Relaxed structures: Fm-3m CaF2(111) on I41/amd YPO4(110)

7 cells of CaF2(111) on 3 of YPO4(110), with [12-3] along [1-10]; the film is strained by +2.7% and −4.4% in the plane and +1.2% along its normal. The learned potential PET-MAD placed the film on the substrate, for up to three pairs of terminations. DFT then relaxed up to 6 Å on each side of the interface, with the rest of the substrate held and the rest of the film rigid, and the same atoms of each slab alone.

The interface (42 Ca, 84 F, 96 O, 24 P and 24 Y atoms), relaxed in r2SCAN+rVV10:
270
Lattice="-8.2444 5.1166 0 -0.641 -10.2332 0 0 0 51.2" pbc="T T F"
O -1.847 -8.982 6.788
O -1.956 -6.378 6.777
O -4.382 -3.865 6.788
O -4.491 -1.261 6.777
O -6.916 1.251 6.788
O -7.025 3.856 6.777
P -1.908 -7.677 7.581
P -4.442 -2.561 7.581
P -6.977 2.556 7.581
Y -6.034 -5.118 7.784
Y -0.324 -5.118 7.784
Y -2.859 -0.002 7.784
O -3.186 -7.953 8.472
O -0.639 -7.395 8.483
O -5.72 -2.836 8.472
O -3.174 -2.278 8.483
O -8.255 2.28 8.472
O -5.708 2.838 8.483
O -4.422 -5.461 9.3
O -7.645 -4.77 9.295
O -1.935 -4.77 9.295
O -6.956 -0.344 9.3
O -1.246 -0.344 9.3
O -4.47 0.347 9.295
P -3.177 -5.116 10.14
Y -7.298 -2.558 10.111
Y -1.588 -2.558 10.111
P -5.711 0.001 10.14
P -0.001 0.001 10.14
Y -4.122 2.558 10.111
O -0.849 -8.969 10.989
O -2.967 -6.381 10.986
O -3.383 -3.853 10.989
O -5.501 -1.264 10.986
O -5.918 1.264 10.989
O -8.035 3.852 10.986
O -5.816 -6.378 11.707
O -6.244 -3.856 11.707
O -0.534 -3.856 11.707
O -8.351 -1.262 11.707
O -2.641 -1.262 11.707
O -3.069 1.261 11.707
Y -1.908 -7.675 12.563
P -6.03 -5.117 12.563
P -0.321 -5.117 12.563
Y -4.443 -2.558 12.563
P -2.855 0 12.563
Y -6.977 2.558 12.563
O -7.258 -5.481 13.414
O -1.548 -5.481 13.414
O -4.803 -4.753 13.414
O -4.082 -0.364 13.414
O -7.337 0.364 13.414
O -1.628 0.364 13.414
O -3.536 -7.311 14.138
O -8.525 -2.922 14.138
O -2.815 -2.922 14.138
O -6.07 -2.194 14.138
O -0.36 -2.194 14.138
O -5.35 2.194 14.138
Y -3.175 -5.117 14.989
P -7.298 -2.558 14.989
P -1.588 -2.558 14.989
Y -5.71 0 14.989
Y 0 0 14.989
P -4.122 2.558 14.989
O -4.982 -6.413 15.84
O -7.079 -3.82 15.84
O -1.369 -3.82 15.84
O -7.516 -1.297 15.84
O -1.806 -1.297 15.84
O -3.904 1.297 15.84
O -1.69 -8.936 16.564
O -2.127 -6.413 16.564
O -4.224 -3.82 16.564
O -4.661 -1.297 16.564
O -6.759 1.297 16.564
O -7.196 3.82 16.564
P -1.908 -7.675 17.415
Y -6.03 -5.117 17.415
Y -0.321 -5.117 17.415
P -4.443 -2.558 17.415
Y -2.855 0 17.415
P -6.977 2.558 17.415
O -3.136 -8.039 18.266
O -0.681 -7.311 18.266
O -5.67 -2.922 18.266
O -3.215 -2.194 18.266
O -8.205 2.194 18.266
O -5.75 2.922 18.266
O -4.403 -5.481 18.989
O -7.658 -4.753 18.989
O -1.948 -4.753 18.989
O -6.937 -0.364 18.989
O -1.228 -0.364 18.989
O -4.482 0.364 18.989
P -3.175 -5.117 19.84
Y -7.298 -2.558 19.84
Y -1.588 -2.558 19.84
P -5.71 0 19.84
P 0 0 19.84
Y -4.122 2.558 19.84
O -0.857 -8.973 20.702
O -2.954 -6.38 20.692
O -3.389 -3.852 20.694
O -5.492 -1.265 20.686
O -5.927 1.258 20.701
O -8.022 3.845 20.684
O -5.773 -6.406 21.416
O -6.213 -3.873 21.374
O -0.539 -3.873 21.401
O -2.644 -1.256 21.44
O -3.076 1.274 21.44
O -8.348 -1.274 21.475
P -6.005 -5.127 22.235
Y -1.933 -7.671 22.298
P -0.348 -5.11 22.296
Y -4.445 -2.542 22.266
P -2.862 0.009 22.296
Y -6.973 2.543 22.273
O -7.263 -5.492 23.037
O -1.592 -5.462 23.14
O -4.803 -4.748 23.119
O -4.097 -0.343 23.142
O -1.634 0.371 23.148
O -7.387 0.407 23.174
O -0.471 -2.228 23.743
O -6.16 -2.061 23.686
O -8.582 -2.953 23.9
O -2.917 -2.908 23.941
O -5.342 2.212 23.931
O -3.511 -7.31 23.962
P -7.274 -2.574 24.63
Y -8.15 5.026 24.623
Y -3.233 -5.079 24.742
P -1.614 -2.564 24.714
Y -5.736 0.017 24.71
P -4.77 -7.634 24.816
O -6.83 -3.813 25.391
O -4.943 -6.352 25.644
O -1.414 -3.838 25.577
O -7.478 -1.409 25.627
O -1.741 -1.354 25.645
O -3.943 1.377 25.733
F -7.095 3.563 25.775
F -4.705 -1.186 26.231
F -4.166 -3.849 26.595
F -0.697 -9.55 26.675
F -2.346 -6.281 26.654
F -6.626 0.706 26.78
Ca -0.518 -4.928 27.413
Ca -6.196 -2.637 27.366
Ca -2.677 -2.188 27.688
Ca -1.847 -8.238 27.847
Ca -4.478 -5.779 27.848
Ca -4.72 0.862 27.85
Ca -7.42 4.016 27.833
F -0.517 -2.8 28.181
F -8.267 -1.919 28.338
F -5.596 2.886 28.301
F -6.382 -4.647 28.412
F -1.639 -0.223 28.516
F -3.826 -7.863 28.586
F -2.6 -4.396 28.554
F -4.698 -1.341 28.633
F -8.548 0.245 29.971
F -1.795 -8.411 30.116
F -4.272 -5.654 30.128
F -2.7 -2.031 30.123
F -5.03 0.914 30.106
F -7.337 3.963 30.123
F -6.407 -2.67 30.168
Ca -2.408 -4.168 30.844
Ca -3.917 -7.779 30.936
Ca -6.222 -4.833 30.908
Ca -8.363 -1.894 30.898
Ca -4.722 -1.279 30.928
Ca -1.088 -0.479 30.877
Ca -6.991 1.747 30.919
F -2.186 -6.306 31.679
F -8.212 -4.121 31.725
F -4.44 -3.453 31.711
F -0.748 -2.688 31.71
F -6.727 -0.447 31.738
F -3.04 0.275 31.691
F -5.314 3.167 31.706
F -3.843 -7.788 33.255
F -6.107 -4.865 33.255
F -2.39 -4.134 33.255
F -8.371 -1.941 33.255
F -4.654 -1.21 33.255
F -0.938 -0.479 33.255
F -6.918 1.714 33.255
Ca -2.146 -6.324 34.059
Ca -8.127 -4.131 34.059
Ca -4.41 -3.4 34.059
Ca -0.694 -2.669 34.059
Ca -6.674 -0.477 34.059
Ca -2.958 0.254 34.059
Ca -5.222 3.178 34.059
F -1.901 -8.516 34.863
F -4.165 -5.592 34.863
F -0.449 -4.861 34.863
F -6.429 -2.668 34.863
F -2.713 -1.937 34.863
F -4.977 0.987 34.863
F -7.241 3.91 34.863
F -2.12 -6.327 36.425
F -8.1 -4.134 36.425
F -4.384 -3.403 36.425
F -0.667 -2.672 36.425
F -6.648 -0.479 36.425
F -2.931 0.252 36.425
F -5.195 3.176 36.425
Ca -1.876 -8.517 37.23
Ca -4.14 -5.593 37.23
Ca -0.423 -4.862 37.23
Ca -6.404 -2.669 37.23
Ca -2.687 -1.938 37.23
Ca -4.951 0.985 37.23
Ca -7.215 3.909 37.23
F -3.895 -7.785 38.033
F -6.159 -4.861 38.033
F -2.442 -4.13 38.033
F -8.423 -1.937 38.033
F -4.706 -1.206 38.033
F -0.99 -0.475 38.033
F -6.97 1.717 38.033
F -1.81 -8.524 39.592
F -4.074 -5.6 39.592
F -0.357 -4.869 39.592
F -6.338 -2.676 39.592
F -2.621 -1.945 39.592
F -4.885 0.979 39.592
F -7.149 3.903 39.592
Ca -3.823 -7.787 40.404
Ca -6.087 -4.863 40.404
Ca -2.37 -4.132 40.404
Ca -8.351 -1.939 40.404
Ca -4.634 -1.209 40.404
Ca -0.918 -0.478 40.404
Ca -6.898 1.715 40.404
F -2.119 -6.325 41.207
F -8.099 -4.132 41.207
F -4.383 -3.401 41.207
F -0.666 -2.671 41.207
F -6.647 -0.478 41.207
F -2.93 0.253 41.207
F -5.194 3.177 41.207
F -3.752 -7.794 42.744
F -6.016 -4.871 42.744
F -2.299 -4.14 42.744
F -8.28 -1.947 42.744
F -4.563 -1.216 42.744
F -0.847 -0.485 42.744
F -6.827 1.708 42.744
Ca -2.051 -6.327 43.555
Ca -8.032 -4.135 43.555
Ca -4.315 -3.404 43.555
Ca -0.599 -2.673 43.555
Ca -6.579 -0.48 43.555
Ca -2.863 0.251 43.555
Ca -5.127 3.175 43.555
F -1.781 -8.518 44.388
F -4.045 -5.594 44.388
F -0.328 -4.863 44.388
F -6.309 -2.67 44.388
F -2.592 -1.939 44.388
F -4.856 0.985 44.388
F -7.12 3.908 44.388

The strained slab of Fm-3m CaF2(111) alone (42 Ca and 84 F atoms), relaxed in r2SCAN+rVV10:
126
Lattice="-8.2444 5.1166 0 -0.641 -10.2332 0 0 0 30.72" pbc="T T F"
F -2.239 -6.33 6.644
F -8.219 -4.136 6.645
F -4.503 -3.405 6.645
F -0.786 -2.675 6.645
F -6.767 -0.482 6.644
F -3.051 0.25 6.644
F -5.314 3.173 6.644
Ca -1.967 -8.514 7.464
Ca -4.23 -5.59 7.464
Ca -0.514 -4.859 7.465
Ca -6.494 -2.667 7.464
Ca -2.777 -1.935 7.465
Ca -5.042 0.988 7.464
Ca -7.305 3.912 7.465
F -3.985 -7.782 8.272
F -6.248 -4.859 8.272
F -2.531 -4.128 8.272
F -8.511 -1.935 8.272
F -4.795 -1.205 8.272
F -1.078 -0.473 8.272
F -7.059 1.72 8.272
F -1.902 -8.517 9.807
F -4.166 -5.593 9.807
F -0.449 -4.862 9.807
F -6.43 -2.669 9.806
F -2.714 -1.939 9.807
F -4.978 0.986 9.807
F -7.242 3.909 9.807
Ca -3.915 -7.784 10.614
Ca -6.179 -4.86 10.614
Ca -2.463 -4.129 10.614
Ca -8.443 -1.936 10.614
Ca -4.727 -1.205 10.614
Ca -1.01 -0.474 10.614
Ca -6.991 1.719 10.614
F -2.211 -6.319 11.418
F -8.192 -4.126 11.418
F -4.475 -3.395 11.418
F -0.758 -2.665 11.418
F -6.739 -0.472 11.418
F -3.023 0.259 11.418
F -5.286 3.183 11.418
F -3.846 -7.786 12.972
F -6.11 -4.862 12.972
F -2.393 -4.131 12.972
F -8.373 -1.938 12.972
F -4.657 -1.207 12.972
F -0.941 -0.476 12.972
F -6.921 1.717 12.972
Ca -2.149 -6.321 13.777
Ca -8.129 -4.128 13.777
Ca -4.413 -3.397 13.777
Ca -0.697 -2.667 13.777
Ca -6.677 -0.474 13.777
Ca -2.96 0.257 13.777
Ca -5.224 3.181 13.777
F -1.904 -8.513 14.581
F -4.168 -5.589 14.581
F -0.451 -4.858 14.581
F -6.432 -2.665 14.581
F -2.715 -1.934 14.581
F -4.979 0.989 14.581
F -7.243 3.913 14.581
F -2.123 -6.324 16.142
F -8.103 -4.131 16.142
F -4.387 -3.4 16.142
F -0.67 -2.669 16.142
F -6.651 -0.476 16.142
F -2.934 0.255 16.142
F -5.198 3.178 16.142
Ca -1.879 -8.514 16.947
Ca -4.142 -5.59 16.947
Ca -0.426 -4.859 16.947
Ca -6.406 -2.667 16.947
Ca -2.69 -1.936 16.947
Ca -4.954 0.988 16.947
Ca -7.218 3.912 16.947
F -3.897 -7.782 17.751
F -6.161 -4.858 17.751
F -2.445 -4.127 17.751
F -8.425 -1.934 17.751
F -4.709 -1.203 17.751
F -0.992 -0.473 17.751
F -6.973 1.72 17.751
F -1.813 -8.521 19.31
F -4.077 -5.597 19.31
F -0.36 -4.866 19.31
F -6.34 -2.673 19.31
F -2.624 -1.942 19.31
F -4.888 0.982 19.31
F -7.152 3.905 19.31
Ca -3.825 -7.784 20.122
Ca -6.089 -4.86 20.122
Ca -2.373 -4.129 20.122
Ca -8.353 -1.937 20.122
Ca -4.637 -1.206 20.122
Ca -0.921 -0.475 20.122
Ca -6.901 1.718 20.122
F -2.122 -6.322 20.924
F -8.102 -4.129 20.924
F -4.386 -3.399 20.924
F -0.669 -2.668 20.924
F -6.65 -0.475 20.924
F -2.933 0.256 20.924
F -5.197 3.18 20.924
F -3.754 -7.792 22.462
F -6.018 -4.868 22.462
F -2.302 -4.137 22.462
F -8.282 -1.944 22.462
F -4.566 -1.213 22.462
F -0.85 -0.482 22.462
F -6.83 1.711 22.462
Ca -2.054 -6.325 23.273
Ca -8.034 -4.132 23.273
Ca -4.318 -3.401 23.273
Ca -0.601 -2.67 23.273
Ca -6.582 -0.477 23.273
Ca -2.865 0.254 23.273
Ca -5.129 3.178 23.273
F -1.784 -8.515 24.106
F -4.048 -5.591 24.106
F -0.331 -4.86 24.106
F -6.311 -2.667 24.106
F -2.595 -1.936 24.106
F -4.859 0.987 24.106
F -7.123 3.911 24.106
